Relaxed structures from a DFT study of Pb on Ta's site in Ta (Im-3m)

They can include metastable forms and reference structures, such as a clean host or a free molecule. Learned potentials proposed many of the starting structures, and made any amorphous part.

A periodic cell (PbTa215), relaxed in r2SCAN:
216
Lattice="-9.9163 9.9163 9.9163 9.9163 -9.9163 9.9163 9.9163 9.9163 -9.9163" pbc="T T T"
Ta 8.199 8.199 -8.199
Ta 6.587 6.587 -6.587
Ta 9.916 6.606 -6.606
Ta 6.606 9.916 -6.606
Ta 4.958 4.958 -4.958
Ta 8.269 4.954 -4.954
Ta 11.563 4.954 -4.954
Ta 4.954 8.269 -4.954
Ta 8.267 8.267 -4.962
Ta 4.954 11.563 -4.954
Ta 3.329 3.329 -3.329
Ta 6.61 3.3 -3.3
Ta 9.916 3.303 -3.303
Ta 13.222 3.3 -3.3
Ta 3.3 6.61 -3.3
Ta 6.616 6.616 -3.306
Ta 9.916 6.61 -3.304
Ta 3.303 9.916 -3.303
Ta 6.61 9.916 -3.304
Ta 3.3 13.222 -3.3
Ta 1.717 1.717 -1.717
Ta 8.261 1.652 -1.652
Ta 11.571 1.652 -1.652
Ta 8.265 4.958 -1.651
Ta 11.567 4.958 -1.651
Ta 1.652 8.261 -1.652
Ta 4.958 8.265 -1.651
Ta 8.264 8.264 -1.655
Ta 1.652 11.571 -1.652
Ta 4.958 11.567 -1.651
Ta 4.954 1.649 -1.649
Ta 14.878 1.649 -1.649
Ta 1.649 4.954 -1.649
Ta 4.962 4.962 -1.647
Ta 1.649 14.878 -1.649
Pb 0 0 0
Ta 3.322 0 0
Ta 6.625 0 0
Ta 9.916 0 0
Ta 13.207 0 0
Ta 16.51 0 0
Ta 0 3.322 0
Ta 3.31 3.31 0
Ta 6.612 3.306 0
Ta 9.916 3.305 0
Ta 13.22 3.306 0
Ta 0 6.625 0
Ta 3.306 6.612 0
Ta 6.614 6.614 0
Ta 9.916 6.612 0
Ta 0 9.916 0
Ta 3.305 9.916 0
Ta 6.612 9.916 0
Ta 0 13.207 0
Ta 3.306 13.22 0
Ta 0 16.51 0
Ta 4.954 -1.649 1.649
Ta 14.878 -1.649 1.649
Ta 4.954 1.649 1.649
Ta 14.878 1.649 1.649
Ta -1.649 4.954 1.649
Ta 1.649 4.954 1.649
Ta 4.962 4.962 1.647
Ta -1.649 14.878 1.649
Ta 1.649 14.878 1.649
Ta 1.717 -1.717 1.717
Ta 8.261 -1.652 1.652
Ta 11.571 -1.652 1.652
Ta -1.717 1.717 1.717
Ta 1.717 1.717 1.717
Ta 8.261 1.652 1.652
Ta 11.571 1.652 1.652
Ta 8.265 4.958 1.651
Ta 11.567 4.958 1.651
Ta -1.652 8.261 1.652
Ta 1.652 8.261 1.652
Ta 4.958 8.265 1.651
Ta 8.264 8.264 1.655
Ta -1.652 11.571 1.652
Ta 1.652 11.571 1.652
Ta 4.958 11.567 1.651
Ta 3.329 -3.329 3.329
Ta 6.61 -3.3 3.3
Ta 9.916 -3.303 3.303
Ta 13.222 -3.3 3.3
Ta 0 0 3.322
Ta 3.31 0 3.31
Ta 6.612 0 3.306
Ta 9.916 0 3.305
Ta 13.22 0 3.306
Ta -3.329 3.329 3.329
Ta 0 3.31 3.31
Ta 3.329 3.329 3.329
Ta 6.61 3.3 3.3
Ta 9.916 3.303 3.303
Ta 13.222 3.3 3.3
Ta -3.3 6.61 3.3
Ta 0 6.612 3.306
Ta 3.3 6.61 3.3
Ta 6.616 6.616 3.306
Ta 9.916 6.61 3.304
Ta -3.303 9.916 3.303
Ta 0 9.916 3.305
Ta 3.303 9.916 3.303
Ta 6.61 9.916 3.304
Ta -3.3 13.222 3.3
Ta 0 13.22 3.306
Ta 3.3 13.222 3.3
Ta 4.958 -4.958 4.958
Ta 8.269 -4.954 4.954
Ta 11.563 -4.954 4.954
Ta 8.265 -1.651 4.958
Ta 11.567 -1.651 4.958
Ta 1.649 -1.649 4.954
Ta 4.962 -1.647 4.962
Ta -1.649 1.649 4.954
Ta 1.649 1.649 4.954
Ta 4.962 1.647 4.962
Ta 8.265 1.651 4.958
Ta 11.567 1.651 4.958
Ta -4.958 4.958 4.958
Ta -1.647 4.962 4.962
Ta 1.647 4.962 4.962
Ta 4.958 4.958 4.958
Ta 8.269 4.954 4.954
Ta 11.563 4.954 4.954
Ta -4.954 8.269 4.954
Ta -1.651 8.265 4.958
Ta 1.651 8.265 4.958
Ta 4.954 8.269 4.954
Ta 8.267 8.267 4.962
Ta -4.954 11.563 4.954
Ta -1.651 11.567 4.958
Ta 1.651 11.567 4.958
Ta 4.954 11.563 4.954
Ta 6.587 -6.587 6.587
Ta 9.916 -6.606 6.606
Ta 3.3 -3.3 6.61
Ta 6.616 -3.306 6.616
Ta 9.916 -3.304 6.61
Ta 0 0 6.625
Ta 3.306 0 6.612
Ta 6.614 0 6.614
Ta 9.916 0 6.612
Ta -3.3 3.3 6.61
Ta 0 3.306 6.612
Ta 3.3 3.3 6.61
Ta 6.616 3.306 6.616
Ta 9.916 3.304 6.61
Ta -6.587 6.587 6.587
Ta -3.306 6.616 6.616
Ta 0 6.614 6.614
Ta 3.306 6.616 6.616
Ta 6.587 6.587 6.587
Ta 9.916 6.606 6.606
Ta -6.606 9.916 6.606
Ta -3.304 9.916 6.61
Ta 0 9.916 6.612
Ta 3.304 9.916 6.61
Ta 6.606 9.916 6.606
Ta 8.199 -8.199 8.199
Ta -8.199 8.199 8.199
Ta 8.199 8.199 8.199
Ta 4.954 -4.954 8.269
Ta 8.267 -4.962 8.267
Ta 1.652 -1.652 8.261
Ta 4.958 -1.651 8.265
Ta 8.264 -1.655 8.264
Ta -1.652 1.652 8.261
Ta 1.652 1.652 8.261
Ta 4.958 1.651 8.265
Ta 8.264 1.655 8.264
Ta -4.954 4.954 8.269
Ta -1.651 4.958 8.265
Ta 1.651 4.958 8.265
Ta 4.954 4.954 8.269
Ta 8.267 4.962 8.267
Ta -4.962 8.267 8.267
Ta -1.655 8.264 8.264
Ta 1.655 8.264 8.264
Ta 4.962 8.267 8.267
Ta 6.606 -6.606 9.916
Ta 3.303 -3.303 9.916
Ta 6.61 -3.304 9.916
Ta 0 0 9.916
Ta 3.305 0 9.916
Ta 6.612 0 9.916
Ta -3.303 3.303 9.916
Ta 0 3.305 9.916
Ta 3.303 3.303 9.916
Ta 6.61 3.304 9.916
Ta -6.606 6.606 9.916
Ta -3.304 6.61 9.916
Ta 0 6.612 9.916
Ta 3.304 6.61 9.916
Ta 6.606 6.606 9.916
Ta 4.954 -4.954 11.563
Ta 1.652 -1.652 11.571
Ta 4.958 -1.651 11.567
Ta -1.652 1.652 11.571
Ta 1.652 1.652 11.571
Ta 4.958 1.651 11.567
Ta -4.954 4.954 11.563
Ta -1.651 4.958 11.567
Ta 1.651 4.958 11.567
Ta 4.954 4.954 11.563
Ta 3.3 -3.3 13.222
Ta 0 0 13.207
Ta 3.306 0 13.22
Ta -3.3 3.3 13.222
Ta 0 3.306 13.22
Ta 3.3 3.3 13.222
Ta 1.649 -1.649 14.878
Ta -1.649 1.649 14.878
Ta 1.649 1.649 14.878
Ta 0 0 16.51
